Relaxed point defects in SmInO3 (Pnma)

Each is one defect in a periodic cell, named by the atoms that it adds and removes. Nearby atoms may have rearranged, and its site needn't be the most stable one. Unless it was free, the lattice is the bulk crystal's, which may come from another functional.

O in place of one In atom (In15O49Sm16, charge -5), loosely relaxed in r2SCAN:
80
Lattice="0 0 11.1489 -5.896 -8.1346 5.5745 5.896 -8.1346 5.5745" pbc="T T T"
Sm -0.42 -2.039 2.804
O 1.216 -3.447 3.822
O -1.783 -3.656 4.553
O -0.183 -6.072 4.852
In 0.123 -4.054 5.559
Sm 3.289 -6.569 5.687
Sm -2.43 -6.156 5.679
O 0.391 -2.02 6.251
O -3.899 -7.686 6.529
O 2.016 -4.581 6.57
O 1.583 -7.347 7.09
O -1.105 -4.57 7.245
O -1.076 -7.534 7.263
O 4.574 -7.76 7.37
O -2.535 -10.177 7.579
O 3.167 -10.217 7.904
In -2.849 -8.15 8.314
Sm 0.37 -5.95 8.296
In -2.845 -12.179 8.367
Sm -0.293 -10.169 8.472
Sm -0.35 -1.994 8.462
In 2.897 -8.081 8.555
O -3.26 -6.109 8.98
O -4.775 -8.631 9.224
O 2.612 -6.038 9.283
O 1.176 -3.53 9.357
O 1.169 -11.609 9.533
O 1.174 -8.785 9.579
O -1.696 -11.475 10.032
O -1.718 -8.663 10.045
O -1.654 -3.582 9.97
O 4.156 -8.762 10.13
O -0.296 -6.107 10.457
O -0.399 -14.128 10.931
Sm 2.613 -10.234 10.999
Sm -3.29 -10.119 11.037
In -5.807 -8.059 11.042
Sm -2.553 -6.078 11.147
In 0.046 -8.148 11.249
In 0.121 -4.108 11.152
In -0.055 -12.107 11.257
Sm 3.477 -6.094 11.402
O -3.877 -7.78 11.913
O 0.29 -2.145 11.857
O 0.391 -10.146 11.993
O 1.88 -12.785 12.141
O 1.919 -7.587 12.131
O 1.843 -4.703 12.28
O 4.782 -7.607 12.7
O -1.259 -7.298 12.696
O -1.128 -4.479 12.918
O -0.883 -12.568 13.204
O -2.485 -10.17 13.153
O 3.282 -10.197 13.188
Sm 0.393 -14.537 13.394
In -2.833 -8.104 13.823
Sm 0.439 -6.073 13.794
In 2.915 -12.204 13.895
In -2.845 -12.235 13.994
In 2.797 -8.263 14.014
In -3.026 -4.2 14.007
Sm -0.379 -10.272 14.187
O 0.616 -8.309 14.368
O 2.744 -6.084 14.611
O -4.593 -8.711 14.746
O -3.417 -6.166 14.692
O 1.34 -11.452 15.143
O 4.586 -8.397 15.196
O -1.778 -8.542 15.687
O -0.264 -14.2 15.814
O -1.821 -11.537 15.798
O 2.282 -8.486 16.163
Sm -3.492 -9.859 16.592
In 0.057 -12.264 16.749
In 0.209 -8.159 16.667
Sm 2.834 -10.452 16.836
O 0.423 -10.196 17.465
O 2.004 -12.63 17.645
O -1.006 -12.849 18.532
Sm 0.078 -14.853 20.031

O in place of one In atom (In15O49Sm16, charge +2, atomic moments summing to 2.6 μB), loosely relaxed in r2SCAN:
80
Lattice="0 0 11.1489 -5.896 -8.1346 5.5745 5.896 -8.1346 5.5745" pbc="T T T"
In -2.937 -4.063 2.816
In 2.904 -4.055 2.778
Sm -0.375 -1.924 2.754
O 1.135 -3.396 3.835
O -1.933 -3.629 4.655
O -0.309 -6.036 4.874
O -5.468 -7.595 5.491
In -0.05 -8.105 5.622
Sm -2.526 -5.917 5.618
In 0.016 -3.992 5.552
Sm 3.356 -6.238 5.706
O -4.292 -7.499 6.281
O 0.374 -1.991 6.329
O 1.862 -4.592 6.569
O 1.71 -7.524 6.714
O -1.329 -7.399 7.216
O -1.109 -4.451 7.343
O 4.664 -7.736 7.362
O -2.645 -10.132 7.585
O 3.243 -10.204 7.68
Sm 0.354 -5.977 8.183
In 2.819 -8.191 8.422
In 2.983 -4.117 8.353
Sm -0.382 -10.369 8.476
In -2.857 -8.159 8.456
Sm -0.382 -2.04 8.545
O -3.297 -6.13 9.09
O 2.592 -6.146 9.101
O -4.822 -8.498 9.223
O 1.031 -11.916 9.425
O 1.126 -3.605 9.364
O 1.139 -8.901 9.47
O -1.795 -11.853 10.138
O -1.75 -8.895 10.074
O 4.12 -8.702 10.072
O -1.832 -3.544 10.145
O -0.368 -6.153 10.354
O -0.009 -14.469 10.584
Sm -3.28 -10.319 11.096
Sm 2.611 -10.116 11.126
In -0.006 -8.161 11.114
In -5.866 -8.144 11.136
In 0.011 -4.151 11.126
In 0.016 -12.131 11.283
Sm 3.343 -6.103 11.264
Sm -2.577 -6.02 11.292
O 0.324 -2.125 11.773
O 0.374 -10.167 11.965
O 1.862 -7.66 12.128
O -4.089 -7.522 12.175
O 1.772 -4.675 12.236
O 1.761 -12.808 12.322
O -1.174 -12.952 12.829
O -1.128 -7.558 12.82
O 4.756 -7.546 12.873
O -1.135 -4.632 12.898
O -2.544 -10.208 13.213
O 3.286 -10.13 13.298
Sm 0.369 -14.358 13.855
In -2.889 -8.13 13.866
In 2.942 -8.098 13.91
Sm 0.37 -6.129 13.856
In 2.936 -12.202 13.983
Sm -0.352 -10.111 14.138
O -3.235 -6.128 14.611
O 2.641 -6.089 14.654
O -4.65 -8.771 14.86
O 1.097 -8.531 14.968
O 1.168 -11.577 15.058
O -1.773 -8.682 15.625
O -1.832 -11.651 15.667
O 3.912 -8.537 15.763
O -0.337 -14.22 16.004
Sm -3.382 -10.117 16.52
In -0.028 -12.185 16.715
Sm 2.559 -10.181 16.652
O 0.323 -10.127 17.46
O 1.777 -12.722 17.804
O -1.132 -12.696 18.483
Sm 0.444 -14.217 19.333

O in place of one In atom (In15O49Sm16, charge -2, atomic moments summing to 0.9 μB), loosely relaxed in r2SCAN:
80
Lattice="0 0 11.1489 -5.896 -8.1346 5.5745 5.896 -8.1346 5.5745" pbc="T T T"
Sm -0.406 -1.954 2.742
O 1.164 -3.489 3.778
O -1.84 -3.578 4.509
O -0.276 -6.058 4.826
In 0.014 -4.019 5.496
In 0.054 -8.098 5.622
Sm -2.527 -6.122 5.62
Sm 3.348 -6.008 5.79
O 0.331 -1.982 6.196
O -3.869 -7.674 6.554
O 1.823 -4.467 6.655
O 1.72 -7.404 6.772
O -1.112 -7.439 7.274
O -1.083 -4.455 7.302
O 4.681 -7.789 7.474
O -2.562 -10.196 7.589
O 3.189 -10.207 7.711
Sm 0.389 -5.954 8.212
In -2.844 -8.143 8.352
In 2.85 -8.147 8.423
Sm -0.309 -2.104 8.394
Sm -0.356 -10.317 8.473
O -3.257 -6.107 9.068
O 2.569 -6.073 9.146
O -4.793 -8.604 9.241
O 1.147 -3.543 9.398
O 1.163 -11.67 9.529
O 1.143 -8.822 9.477
O -1.707 -8.838 10.003
O -1.746 -3.494 10.048
O -1.824 -11.724 10.137
O 4.002 -8.598 10.198
O -0.35 -6.127 10.386
O -0.295 -14.17 10.866
Sm -3.328 -10.177 11.032
Sm 2.589 -10.205 11.022
In -0.008 -8.17 11.129
In -5.834 -8.064 11.058
Sm 3.383 -6.187 11.249
Sm -2.552 -6.049 11.22
In 0.064 -4.116 11.155
In -0.012 -12.117 11.278
O -3.869 -7.764 11.9
O 0.37 -2.191 11.884
O 0.384 -10.158 12.003
O 1.867 -12.786 12.204
O 1.785 -7.602 12.183
O 1.815 -4.801 12.259
O 4.761 -7.613 12.809
O -1.08 -7.555 12.859
O -1.149 -4.66 12.883
O -1.128 -12.772 13.012
O -2.524 -10.182 13.165
O 3.294 -10.159 13.235
Sm 0.447 -14.497 13.476
In -2.906 -8.13 13.796
Sm 0.425 -6.081 13.799
In 2.927 -12.212 13.94
In 2.912 -8.157 13.852
In -2.887 -12.164 14.04
Sm -0.377 -10.136 14.186
O -3.4 -6.132 14.583
O -4.699 -8.665 14.728
O 2.743 -6.146 14.698
O 1.171 -11.578 15.034
O 1.25 -8.689 15.072
O 4.55 -8.45 15.333
O -1.74 -8.533 15.605
O -1.816 -11.499 15.76
O -0.334 -14.227 15.853
O 3.843 -8.347 16.54
Sm -3.504 -9.82 16.605
In -0.023 -12.291 16.726
Sm 2.528 -10.344 16.663
O 0.341 -10.15 17.458
O 1.962 -12.554 17.588
O -0.993 -12.801 18.575
In 2.885 -12.256 19.505
In -2.91 -12.213 19.461
Sm 0.164 -14.631 19.945

O in place of one In atom (In15O49Sm16, charge -4, atomic moments summing to 0.9 μB), loosely relaxed in r2SCAN:
80
Lattice="0 0 11.1489 -5.896 -8.1346 5.5745 5.896 -8.1346 5.5745" pbc="T T T"
Sm -0.402 -2.041 2.819
O 1.217 -3.474 3.816
O -1.793 -3.663 4.554
O -0.197 -6.074 4.849
In 0.107 -4.061 5.548
Sm 3.308 -6.424 5.732
Sm -2.449 -6.156 5.67
O 0.379 -2.025 6.232
O -3.907 -7.686 6.536
O 1.974 -4.587 6.603
O 1.583 -7.387 7.009
O -1.085 -7.534 7.252
O -1.094 -4.552 7.26
O 4.571 -7.7 7.38
O -2.533 -10.179 7.568
O 3.19 -10.222 7.901
In -2.855 -8.146 8.317
Sm 0.364 -5.979 8.274
In -2.841 -12.181 8.353
Sm -0.295 -10.175 8.449
Sm -0.341 -2.057 8.422
In 2.898 -8.097 8.525
O -3.264 -6.11 8.999
O -4.768 -8.645 9.248
O 2.591 -6.051 9.252
O 1.182 -3.517 9.376
O 1.162 -11.614 9.518
O 1.172 -8.785 9.552
O -1.706 -11.493 10.039
O -1.718 -8.675 10.035
O -1.65 -3.602 9.969
O 4.132 -8.735 10.15
O -0.296 -6.116 10.444
O -0.377 -14.116 10.911
Sm 2.613 -10.241 10.992
Sm -3.297 -10.116 11.022
In -5.823 -8.061 11.059
In 0.036 -8.151 11.22
Sm -2.54 -6.095 11.163
In 0.122 -4.122 11.156
In -0.044 -12.09 11.26
Sm 3.461 -6.099 11.371
O -3.89 -7.779 11.919
O 0.282 -2.162 11.879
O 0.398 -10.131 12.003
O 1.88 -12.777 12.143
O 1.877 -7.564 12.152
O 1.849 -4.714 12.278
O -1.236 -7.354 12.734
O 4.756 -7.625 12.756
O -1.133 -4.518 12.912
O -0.913 -12.57 13.182
O -2.524 -10.17 13.162
O 3.291 -10.194 13.189
Sm 0.4 -14.523 13.414
In -2.886 -8.113 13.824
Sm 0.446 -6.085 13.794
In 2.909 -12.21 13.9
In -2.856 -12.223 14.011
In 2.831 -8.245 13.959
In -3.019 -4.2 14.003
Sm -0.4 -10.249 14.182
O 0.698 -8.327 14.513
O 2.797 -6.092 14.616
O -4.697 -8.673 14.741
O -3.451 -6.163 14.676
O 1.329 -11.442 15.129
O 4.566 -8.48 15.296
O -1.81 -8.536 15.666
O -0.279 -14.208 15.831
O -1.815 -11.535 15.8
O 2.572 -8.444 16.145
Sm -3.519 -9.844 16.6
In 0.063 -12.261 16.73
In 0.196 -8.148 16.664
Sm 2.861 -10.489 16.839
O 0.469 -10.157 17.43
O 2.001 -12.637 17.643
O -0.984 -12.846 18.526
Sm 0.078 -14.749 20.001

Sm in place of one O atom (In16O47Sm17, charge +1), loosely relaxed in r2SCAN:
80
Lattice="0 0 11.1489 -5.896 -8.1346 5.5745 5.896 -8.1346 5.5745" pbc="T T T"
Sm -0.363 -2.098 2.967
O 1.242 -3.502 3.902
O -1.772 -3.641 4.531
O -0.271 -6.074 4.889
In 0.023 -4.063 5.575
In 0.084 -8.034 5.653
Sm 3.296 -5.917 5.695
Sm -2.526 -6.087 5.769
O 0.347 -1.99 6.13
O -4.086 -7.733 6.533
O 1.842 -7.382 6.661
O 1.827 -4.424 6.68
O 4.59 -7.679 7.048
O -1.185 -7.382 7.308
O -1.222 -4.404 7.357
O -2.48 -10.118 7.564
O 3.283 -10.258 7.82
In -2.9 -12.131 8.329
Sm 0.365 -5.891 8.251
Sm -0.336 -2.113 8.255
In -2.874 -8.121 8.389
In 2.957 -8.043 8.37
Sm -0.31 -10.228 8.616
O 2.592 -6.073 9.107
O -4.773 -8.66 9.241
O -3.436 -6.195 9.226
O 0.835 -3.689 9.334
O 1.155 -11.819 9.391
O 1.258 -8.755 9.405
O 4.212 -8.736 9.96
O -1.775 -11.68 10.126
O -1.701 -8.685 10.114
O -0.258 -6.149 10.41
O -0.36 -14.243 10.5
O -2.234 -3.837 10.616
Sm 2.672 -10.178 10.78
Sm -3.288 -10.145 11.099
In -5.836 -8.078 11.058
In 0.193 -8.113 11.081
In 0.029 -12.207 11.197
In -0.134 -4.098 11.193
Sm 3.374 -5.919 11.261
Sm -2.287 -6.4 11.414
O 0.474 -10.179 11.713
O 0.074 -2.037 11.864
O -3.886 -7.924 12.071
O 1.74 -12.943 12.18
O 1.861 -7.472 12.196
O 1.655 -4.615 12.368
O 4.848 -7.362 12.741
O -1.142 -12.806 12.912
O 3.433 -9.969 12.878
O -0.977 -7.762 12.953
O -1.093 -4.85 12.972
O -2.467 -10.201 13.278
Sm 0.351 -14.518 13.503
In 2.701 -11.802 13.79
Sm -0.169 -9.879 13.835
In 3.082 -8.08 13.821
Sm 0.536 -6.145 13.87
In -2.907 -12.162 14.011
In -2.926 -8.204 14.023
In -2.852 -4.239 13.975
O 2.818 -6.065 14.615
O -3.288 -6.278 14.798
O -4.726 -8.843 14.954
O 1.259 -8.546 15.008
O 4.236 -8.898 15.384
O -0.395 -14.309 15.699
O -1.677 -8.934 15.777
O -2.6 -11.854 16.036
Sm 1.259 -12.936 16.09
In 5.831 -8.141 16.532
In -0.744 -11.044 16.569
Sm -3.655 -10.036 16.732
Sm 2.825 -9.941 16.81
O 0.623 -9.879 17.759
O 1.902 -13.235 18.06
O -1.025 -12.496 18.35
Sm 0.295 -14.056 19.473

Sm in place of one O atom (In16O47Sm17, charge +3), loosely relaxed in r2SCAN:
80
Lattice="0 0 11.1489 -5.896 -8.1346 5.5745 5.896 -8.1346 5.5745" pbc="T T T"
Sm -0.419 -2.306 2.893
O 1.046 -3.817 3.794
O -1.914 -3.567 4.585
O -0.363 -6.128 4.894
Sm -2.628 -6.176 5.498
In 0.074 -8.096 5.622
Sm 3.406 -6.012 5.643
In -0.042 -4.105 5.629
In -0.029 -0.094 5.614
O -3.933 -7.925 6.128
O 0.366 -2.137 6.373
O 1.944 -7.521 6.616
O 1.817 -4.64 6.643
O 4.862 -7.473 7.17
O -1.342 -4.705 7.299
O -0.897 -7.529 7.495
O 3.296 -10.178 7.584
O -2.697 -10.058 7.727
In -3.652 -8.169 8.226
In 3.152 -8.173 8.244
Sm 0.975 -6.119 8.239
In -2.933 -12.136 8.387
In 2.802 -12.09 8.424
Sm -0.474 -9.832 8.508
Sm -0.405 -2.224 8.47
Sm -1.81 -6.15 8.94
O 3.085 -6.057 9
O 1.05 -3.846 9.305
O 1.115 -11.372 9.449
O 1.233 -8.414 9.424
O -4.876 -9.12 9.584
O -2.014 -3.885 9.92
O -1.771 -11.48 10.045
O 4.191 -8.714 9.973
O -1.846 -8.36 10.185
O -0.306 -14.212 10.284
O -0.314 -6.107 10.57
Sm 2.558 -9.964 10.869
Sm -3.283 -10.073 11.028
In -0.022 -0.031 11.021
In 0.024 -12.151 11.07
In -0.003 -4.081 11.175
In 0.016 -8.136 11.285
Sm 3.352 -6.067 11.329
Sm -2.522 -6.166 11.895
O 0.268 -2.092 11.851
O 0.43 -10.157 11.953
O 1.856 -4.512 12.173
O 1.643 -13.055 12.284
O -4.144 -7.662 12.281
O 1.796 -7.51 12.271
O -1.237 -12.619 12.706
O 4.682 -7.562 12.819
O 3.343 -10.045 13.018
O -1.152 -4.565 12.968
O -1.108 -7.599 13.084
O -2.568 -10.102 13.176
In 2.634 -11.83 13.617
In -2.92 -12.04 13.9
Sm 0.474 -6.018 13.909
Sm -0.027 -13.979 13.971
In 2.973 -8.123 13.972
Sm -0.406 -10.029 14.113
In -3.047 -8.247 14.061
O -3.294 -6.094 14.446
O 2.695 -6.091 14.655
O 1.011 -11.738 14.925
O -4.79 -8.962 14.941
O 1.257 -8.773 15.098
O -1.754 -11.576 15.608
O 4.137 -8.924 15.587
O -1.756 -8.666 15.722
O -0.251 -14.227 16.191
Sm 2.574 -10.305 16.587
Sm -3.326 -10.179 16.698
In -0.043 -12.11 16.797
O 0.355 -10.114 17.517
O 1.781 -12.685 17.803
O -1.227 -12.74 18.419
Sm 0.276 -14.238 19.258

Sm in place of one O atom (In16O47Sm17, charge +5), loosely relaxed in r2SCAN:
80
Lattice="0 0 11.1489 -5.896 -8.1346 5.5745 5.896 -8.1346 5.5745" pbc="T T T"
Sm -0.377 -2.131 2.938
O 1.205 -3.509 3.887
O -1.901 -3.603 4.683
O -0.341 -6.1 4.901
Sm -2.611 -6.099 5.528
In -0.015 -8.119 5.611
In -0.014 -4.08 5.609
Sm 3.333 -6.098 5.679
O 0.368 -2.047 6.252
O 1.778 -7.546 6.664
O 1.781 -4.65 6.662
O -4.155 -7.441 6.754
O 4.659 -7.555 7.146
O -2.442 -10.359 7.415
O -1.275 -7.487 7.436
O -1.262 -4.699 7.454
O 3.289 -10.174 7.647
In -3.168 -8.642 8.086
Sm 0.738 -6.096 8.188
In 3.006 -8.161 8.312
Sm -0.288 -10.156 8.428
Sm -0.285 -2.05 8.413
In 2.906 -12.095 8.463
Sm -2.151 -6.106 9.004
O 2.808 -6.101 9.067
O -4.797 -8.64 9.343
O 1.103 -8.547 9.387
O 1.102 -3.656 9.382
O 1.179 -11.538 9.512
O -1.733 -11.419 10.006
O 4.18 -8.71 9.983
O -2.053 -8.291 10.036
O -2.07 -3.931 10.06
O -0.294 -14.235 10.397
O -0.463 -6.103 10.403
Sm 2.551 -9.983 10.908
Sm -3.318 -10.068 11.048
In -0.012 -12.158 11.139
In -0.017 -0.049 11.123
In -0.029 -8.125 11.176
In -0.033 -4.077 11.171
Sm 3.365 -6.096 11.311
O 0.375 -10.148 11.93
O 0.369 -2.057 11.922
Sm -2.534 -6.091 11.983
O 1.806 -7.57 12.19
O 1.81 -4.621 12.183
O -4.125 -7.663 12.29
O 1.744 -12.925 12.369
O -1.228 -12.793 12.732
O 4.748 -7.542 12.832
O 3.45 -9.984 12.992
O -1.087 -7.636 13.003
O -1.085 -4.557 13.009
O -2.605 -10.165 13.214
Sm 0.144 -14.253 13.732
In 2.727 -11.697 13.679
In -2.883 -12.176 13.887
Sm 0.481 -6.099 13.89
In -2.988 -8.239 14.03
In 2.993 -8.109 13.95
Sm -0.378 -10.064 14.097
O -3.212 -6.1 14.444
O 2.68 -6.1 14.662
O 1.103 -11.663 14.942
O 1.207 -8.685 15.041
O -4.719 -8.798 15.069
O -1.725 -11.633 15.568
O 4.166 -8.931 15.568
O -1.887 -8.618 15.812
O -0.208 -14.232 15.977
Sm -3.351 -10.353 16.479
Sm 2.571 -10.265 16.625
In -0.001 -16.259 16.71
In -0.003 -12.205 16.715
O 0.366 -10.146 17.417
O 1.766 -12.667 17.873
O -1.144 -12.793 18.412
Sm 0.315 -14.237 19.371
In -2.902 -12.228 19.526

Sm in place of one O atom (In16O47Sm17, charge +2, atomic moments summing to 0.7 μB), loosely relaxed in r2SCAN:
80
Lattice="0 0 11.1489 -5.896 -8.1346 5.5745 5.896 -8.1346 5.5745" pbc="T T T"
Sm -0.376 -2.082 2.955
O 1.232 -3.502 3.857
O -1.793 -3.665 4.551
O -0.286 -6.066 4.846
In 0.045 -4.071 5.544
In 0.073 -7.992 5.656
Sm -2.544 -6.078 5.717
Sm 3.309 -5.921 5.683
O 0.328 -2.003 6.115
O -4.076 -7.734 6.515
O 1.843 -7.364 6.677
O 1.848 -4.415 6.659
O 4.579 -7.705 7.057
O -1.205 -7.325 7.289
O -1.143 -4.412 7.353
O -2.427 -10.128 7.507
O 3.279 -10.26 7.791
Sm 0.404 -5.904 8.245
In -2.882 -12.122 8.311
In -2.867 -8.126 8.35
Sm -0.337 -2.073 8.252
In 2.957 -8.056 8.396
Sm -0.296 -10.227 8.682
O 2.598 -6.074 9.12
O -4.775 -8.62 9.206
O -3.434 -6.106 9.191
O 0.865 -3.641 9.342
O 1.17 -11.829 9.43
O 1.279 -8.764 9.45
O 4.195 -8.774 9.988
O -1.774 -11.683 10.122
O -1.719 -8.665 10.101
O -0.285 -6.133 10.396
O -2.304 -3.775 10.435
O -0.327 -14.24 10.527
Sm 2.674 -10.203 10.878
Sm -3.284 -10.154 11.106
In -5.843 -8.101 11.052
In 0.188 -8.093 11.087
In 0.034 -12.211 11.223
In -0.163 -4.085 11.153
Sm 3.376 -5.92 11.271
Sm -2.315 -6.421 11.408
O 0.437 -10.171 11.707
O 0.065 -2.049 11.852
O -3.897 -7.937 12.066
O 1.853 -7.477 12.22
O 1.765 -12.902 12.26
O 1.664 -4.574 12.323
O 4.849 -7.431 12.763
O -1.132 -12.822 12.919
O -1.134 -4.824 12.901
O -0.975 -7.746 12.956
O 3.314 -10.084 13.052
O -2.454 -10.201 13.272
Sm 0.341 -14.549 13.495
Sm -0.167 -9.862 13.83
In 3.062 -8.084 13.847
Sm 0.53 -6.091 13.833
In 2.905 -12.051 13.874
In -2.891 -12.169 13.997
In -2.922 -8.211 14.019
In -2.868 -4.213 13.971
O 2.809 -6.052 14.6
O -3.291 -6.278 14.762
O -4.721 -8.835 14.952
O 1.279 -8.589 15.061
O 4.237 -8.863 15.404
O -0.421 -14.35 15.688
O -1.665 -8.935 15.765
O -2.507 -11.863 16.003
Sm 1.149 -12.949 16.135
In 5.841 -8.152 16.546
In -0.74 -10.946 16.656
Sm -3.671 -10.099 16.693
Sm 2.771 -9.877 16.803
O 0.606 -9.804 17.832
O 1.901 -13.231 18.048
O -0.998 -12.535 18.326
Sm 0.298 -14.087 19.484

Sm in place of one O atom (In16O47Sm17, charge +4, atomic moments summing to 0.6 μB), loosely relaxed in r2SCAN:
80
Lattice="0 0 11.1489 -5.896 -8.1346 5.5745 5.896 -8.1346 5.5745" pbc="T T T"
Sm -0.396 -2.187 2.932
O 1.168 -3.576 3.884
O -1.904 -3.609 4.642
O -0.35 -6.101 4.902
Sm -2.626 -6.107 5.506
In -0.016 -8.112 5.62
In -0.021 -4.085 5.614
Sm 3.368 -6.094 5.679
O 0.356 -2.062 6.285
O -4.161 -7.505 6.632
O 1.825 -4.635 6.648
O 1.82 -7.55 6.653
O 4.71 -7.554 7.177
O -1.223 -7.526 7.4
O -1.215 -4.637 7.408
O -2.518 -10.295 7.489
O 3.285 -10.18 7.62
In -3.205 -8.521 8.145
Sm 0.85 -6.087 8.161
In 3.04 -8.178 8.317
In -2.913 -12.217 8.383
In 2.873 -12.099 8.439
Sm -0.337 -10.083 8.443
Sm -0.335 -2.132 8.429
Sm -1.886 -6.088 8.978
O 2.858 -6.099 9.066
O -4.822 -8.773 9.398
O 1.129 -8.528 9.394
O 1.128 -3.684 9.389
O 1.144 -11.509 9.477
O -1.754 -11.447 10.023
O 4.168 -8.751 10
O -1.987 -8.315 10.039
O -2.002 -3.89 10.036
O -0.315 -14.235 10.371
O -0.333 -6.104 10.532
Sm 2.547 -10.029 10.929
Sm -3.335 -10.08 11.031
In -0.02 -12.155 11.121
In 5.877 -8.139 11.136
In -0.03 -0.054 11.102
In -0.016 -8.144 11.204
In -0.018 -4.063 11.198
Sm 3.346 -6.096 11.32
O 0.362 -10.148 11.925
Sm -2.567 -6.109 11.904
O 0.344 -2.064 11.914
O 1.803 -7.573 12.218
O 1.812 -4.61 12.209
O 1.733 -12.884 12.257
O -4.147 -7.661 12.278
O -1.177 -12.796 12.764
O 4.721 -7.548 12.823
O 3.382 -10.029 13.043
O -1.118 -7.632 13.009
O -1.119 -4.57 13.004
O -2.602 -10.16 13.187
In 2.684 -11.79 13.71
Sm 0.246 -14.253 13.761
In -2.846 -12.154 13.897
Sm 0.466 -6.097 13.889
In -3.024 -8.245 14.015
In 2.982 -8.115 13.953
Sm -0.394 -10.01 14.094
O -3.255 -6.104 14.44
O 2.68 -6.099 14.669
O 1.084 -11.556 14.984
O -4.752 -8.842 15.042
O 1.178 -8.628 15.041
O -1.733 -11.581 15.588
O 4.144 -8.905 15.579
O -1.889 -8.606 15.782
O -0.271 -14.233 15.984
Sm -3.353 -10.3 16.522
Sm 2.56 -10.255 16.608
In -0.017 -12.196 16.713
O 0.356 -10.134 17.446
O 1.752 -12.683 17.851
O -1.168 -12.777 18.405
Sm 0.292 -14.236 19.355

In in place of one O atom (In17O47Sm16, charge +1), loosely relaxed in r2SCAN:
80
Lattice="0 0 11.1489 -5.896 -8.1346 5.5745 5.896 -8.1346 5.5745" pbc="T T T"
Sm -0.369 -2.047 2.931
O 1.183 -3.486 3.854
O -1.754 -3.607 4.434
O -0.288 -6.101 4.823
In 0.025 -4.074 5.545
In 0.076 -8.066 5.619
Sm -2.519 -6.117 5.679
Sm 3.317 -5.997 5.654
O 0.294 -2.026 6.221
O -4.062 -7.727 6.512
O 1.873 -4.472 6.601
O 1.837 -7.387 6.657
O 0.573 -9.788 6.81
O 4.677 -7.564 7.159
O -1.169 -7.395 7.249
O -1.159 -4.496 7.284
O -2.391 -10.213 7.459
O 3.316 -10.201 7.697
Sm 0.38 -5.964 8.229
In -2.836 -8.215 8.293
In 2.953 -8.091 8.349
In -2.948 -12.183 8.401
Sm -0.451 -2.094 8.39
Sm -0.287 -10.171 8.841
O -3.217 -6.251 9.063
O 2.606 -6.104 9.095
O -4.708 -8.694 9.297
O 0.978 -3.611 9.308
O 1.209 -11.777 9.412
O 1.31 -8.737 9.535
O 4.193 -8.739 9.993
O -1.742 -8.706 10.126
O -1.809 -3.458 10.082
O -1.814 -11.688 10.192
O -0.338 -14.223 10.383
O -0.304 -6.156 10.396
Sm 2.692 -10.227 10.93
Sm -3.343 -10.16 11.122
In -5.855 -8.124 11.083
In -0.06 -4.106 11.127
In 0.051 -12.268 11.189
In 0.138 -8.098 11.17
Sm -2.488 -6.322 11.22
Sm 3.38 -5.96 11.261
O 0.416 -10.2 11.725
O 0.161 -2.028 11.857
O -3.97 -7.806 12.133
O 1.832 -12.889 12.152
O 1.821 -7.456 12.257
O 1.681 -4.597 12.318
O 4.787 -7.506 12.79
O -1.208 -4.801 12.781
O -0.984 -7.81 12.999
O -0.959 -12.636 13.079
O 3.236 -10.138 13.123
O -2.547 -10.208 13.279
Sm 0.468 -14.468 13.625
Sm 0.412 -6.083 13.79
In 2.882 -12.195 13.93
Sm -0.298 -10.093 13.887
In 2.969 -8.116 13.886
In -2.914 -4.152 13.863
In -2.92 -12.217 13.969
In -2.904 -8.188 13.987
O -3.252 -6.201 14.645
O 2.608 -6.111 14.684
O -4.772 -8.753 14.931
O 1.244 -8.854 15.102
O 4.122 -8.693 15.551
O -1.703 -8.923 15.737
O -0.263 -14.286 15.812
In 0.916 -12.512 15.848
O -2.42 -11.877 15.965
Sm -3.643 -10.098 16.551
In 5.841 -8.107 16.606
Sm 2.718 -10.043 16.7
In -0.848 -11.098 17.119
O 1.86 -12.981 17.727
O -1.166 -12.713 18.528
Sm 0.395 -14.186 19.32

In in place of one O atom (In17O47Sm16, charge +3), loosely relaxed in r2SCAN:
80
Lattice="0 0 11.1489 -5.896 -8.1346 5.5745 5.896 -8.1346 5.5745" pbc="T T T"
Sm -0.392 -2.142 2.922
O 1.106 -3.618 3.844
O -1.892 -3.587 4.615
O -0.387 -6.107 4.922
In -0.042 -8.122 5.626
Sm -2.654 -6.103 5.565
In -0.043 -4.086 5.621
In -0.014 -0.023 5.573
Sm 3.376 -6.099 5.65
O 0.327 -2.081 6.317
O 1.817 -7.564 6.634
O 1.818 -4.638 6.631
O -4.149 -7.526 6.689
O 4.733 -7.546 7.241
O -1.205 -7.517 7.446
O -1.205 -4.669 7.441
O -2.557 -10.3 7.507
O 3.286 -10.174 7.644
In -3.127 -8.492 8.234
Sm 0.702 -6.1 8.16
In 3.018 -8.15 8.335
In 2.886 -12.13 8.417
Sm -0.372 -10.14 8.492
Sm -0.372 -2.072 8.489
In -2.118 -6.074 8.902
O 2.756 -6.105 9.083
O -4.775 -8.8 9.442
O 1.14 -8.583 9.387
O 1.128 -3.638 9.377
O 1.141 -11.558 9.472
O -1.86 -8.703 10.039
O 4.15 -8.728 10.026
O -1.866 -3.494 10.017
O -1.815 -11.64 10.066
O -0.521 -6.102 10.314
O -0.279 -14.236 10.408
Sm 2.533 -10.053 10.929
In -0.017 -12.167 11.146
Sm -3.34 -10.213 11.062
In -0.048 -8.129 11.143
In -0.056 -4.078 11.137
In -0.018 -0.037 11.144
Sm 3.357 -6.089 11.293
Sm -2.594 -6.123 11.798
O 0.343 -10.145 11.908
O 0.326 -2.063 11.904
O 1.761 -7.538 12.174
O 1.784 -4.613 12.153
O 1.746 -12.816 12.266
O -4.157 -7.652 12.29
O -1.162 -12.79 12.819
O 4.716 -7.543 12.826
O -1.15 -7.606 12.946
O -1.15 -4.611 12.931
O 3.342 -10.022 13.059
O -2.613 -10.172 13.222
Sm 0.301 -14.235 13.764
In 2.751 -11.814 13.79
In -2.88 -12.191 13.914
In 2.937 -8.094 13.915
Sm 0.405 -6.097 13.904
In 2.94 -4.102 13.922
In -3.015 -8.221 14.009
Sm -0.399 -10.057 14.076
O -3.276 -6.107 14.517
O 2.628 -6.098 14.649
O 1.109 -11.545 15.009
O 1.121 -8.605 15.006
O -4.755 -8.796 15.056
O -1.758 -11.631 15.619
O 4.085 -8.697 15.629
O -1.884 -8.641 15.769
O -0.246 -14.237 15.975
Sm -3.37 -10.303 16.53
Sm 2.56 -10.123 16.629
In -0.006 -12.181 16.725
O 0.334 -10.126 17.475
O 1.75 -12.708 17.849
O -1.167 -12.776 18.414
Sm 0.3 -14.237 19.372
